Relaxed surfaces of PdRhP (Pnma)

Miller indices refer to the conventional cell with roughly a = 6.0 Å, b = 3.9 Å, c = 7.2 Å. A slab's termination, or an adsorbate's site, needn't be the most stable one. Unless it was free, the lattice is the bulk crystal's, which may come from another functional.

A (100) slab (8 P, 8 Pd and 8 Rh atoms), relaxed in r2SCAN:
24
Lattice="3.7131 0 0 0 6.8496 0 0 0 26.8348" pbc="T T F"
Pd 0.928 5.848 7.407
P 2.785 4.462 7.92
Rh 0.928 3.147 7.975
P 0.928 0.971 8.771
Rh 2.785 6.404 9.264
Pd 2.785 2.419 9.947
Pd 0.928 4.599 10.5
Rh 0.928 0.569 11.093
P 2.785 6.058 11.602
P 0.928 2.674 11.934
Rh 2.785 3.977 12.526
Pd 2.785 1.042 13.154
Pd 0.928 5.808 13.68
Rh 0.928 2.873 14.309
P 2.785 4.175 14.901
P 0.928 0.792 15.233
Rh 2.785 6.28 15.742
Pd 2.785 2.251 16.335
Pd 0.928 4.43 16.888
Rh 0.928 0.445 17.571
P 2.785 5.879 18.064
P 0.928 2.387 18.915
Rh 2.785 3.702 18.86
Pd 2.785 1.001 19.428

A (302) slab (24 P, 24 Pd and 24 Rh atoms), relaxed in r2SCAN:
72
Lattice="3.7131 0 0 0 24.3237 0 0 0 25.6076" pbc="T T F"
Rh 2.785 23.48 7.319
Pd 0.928 1.539 7.552
P 0.928 3.973 7.568
P 0.928 22.19 7.666
Pd 2.785 5.885 7.782
Rh 0.928 19.935 8.012
P 2.785 18.785 8.621
Rh 2.785 3.173 8.71
Pd 0.928 17.238 8.814
P 2.785 0.842 8.93
Rh 2.785 8.537 8.896
P 0.928 7.255 8.963
Pd 0.928 10.879 9.272
P 0.928 13.283 9.407
Pd 2.785 21.549 9.379
Rh 0.928 23.74 9.382
Pd 2.785 15.066 9.551
Rh 0.928 5.037 9.67
P 2.785 10.082 10.65
Rh 2.785 12.388 10.571
Pd 0.928 2.306 10.704
Rh 2.785 17.861 10.751
P 2.785 4.197 10.856
Rh 0.928 8.668 10.965
P 0.928 16.438 11.034
Pd 0.928 20.029 10.96
Pd 2.785 6.557 11.101
P 0.928 22.407 11.187
Pd 2.785 0.254 11.289
Rh 0.928 14.207 11.553
Rh 2.785 21.626 12.37
P 2.785 19.36 12.646
Rh 2.785 2.912 12.743
Pd 0.928 5.061 12.674
Pd 0.928 11.494 12.655
P 2.785 13.374 12.724
P 0.928 7.467 12.884
Pd 2.785 15.781 12.934
Rh 0.928 17.929 12.865
P 0.928 1.482 12.961
Pd 2.785 9.348 12.953
Rh 0.928 23.54 13.238
Rh 2.785 6.634 14.055
Pd 0.928 20.587 14.319
P 2.785 22.758 14.421
Pd 0.928 14.285 14.507
Pd 2.785 0.812 14.647
P 2.785 4.404 14.573
Rh 2.785 12.173 14.642
P 0.928 16.645 14.751
Rh 0.928 2.98 14.857
Pd 2.785 18.536 14.903
Rh 0.928 8.454 15.037
P 0.928 10.76 14.958
Rh 2.785 15.805 15.937
Pd 0.928 5.775 16.057
P 2.785 7.559 16.201
Rh 2.785 21.425 16.226
Pd 0.928 23.617 16.228
Pd 2.785 9.963 16.336
P 2.785 13.586 16.644
Rh 0.928 12.305 16.711
P 0.928 20 16.678
Pd 2.785 3.604 16.793
Rh 0.928 17.669 16.897
P 0.928 2.057 16.987
Rh 2.785 0.907 17.596
Pd 0.928 14.956 17.825
P 2.785 22.976 17.941
P 2.785 16.868 18.04
Pd 2.785 19.302 18.056
Rh 0.928 21.685 18.289

A (201) slab (16 P, 16 Pd and 16 Rh atoms), relaxed in r2SCAN:
48
Lattice="3.7131 0 0 0 15.1662 0 0 0 25.2491" pbc="T T F"
Rh 2.785 3 7.274
P 0.928 1.679 7.454
Rh 0.928 14.572 7.505
Pd 0.928 5.316 7.797
Pd 0.928 11.815 7.998
P 2.785 13.37 8.003
P 0.928 7.745 8.109
Pd 2.785 9.6 8.523
Pd 2.785 0.817 9.071
P 2.785 4.454 9.091
Rh 2.785 6.788 9.143
Rh 0.928 2.987 9.362
Rh 2.785 12.177 10.002
P 0.928 10.726 10.089
Rh 0.928 8.458 10.352
Pd 0.928 14.289 10.46
P 0.928 1.444 10.993
Pd 0.928 5.646 11.025
Pd 2.785 3.541 11.37
P 2.785 7.485 11.416
Pd 2.785 9.823 11.944
Rh 2.785 0.514 12.063
Rh 0.928 11.964 12.108
P 2.785 13.404 12.073
Rh 2.785 5.994 13.141
Rh 0.928 2.279 13.186
P 0.928 4.554 13.176
Pd 0.928 8.135 13.306
P 0.928 10.473 13.833
Pd 0.928 14.418 13.879
Pd 2.785 12.312 14.224
P 2.785 1.348 14.256
Pd 2.785 3.669 14.79
Rh 2.785 9.5 14.897
Rh 0.928 5.781 15.247
P 2.785 7.232 15.16
Rh 2.785 14.972 15.887
Rh 0.928 11.17 16.107
Pd 0.928 1.975 16.178
P 0.928 13.505 16.158
Pd 0.928 8.359 16.726
P 2.785 10.214 17.14
P 0.928 4.589 17.246
Pd 2.785 6.143 17.251
Pd 2.785 12.643 17.452
Rh 2.785 3.386 17.744
P 2.785 1.113 17.795
Rh 0.928 14.958 17.975
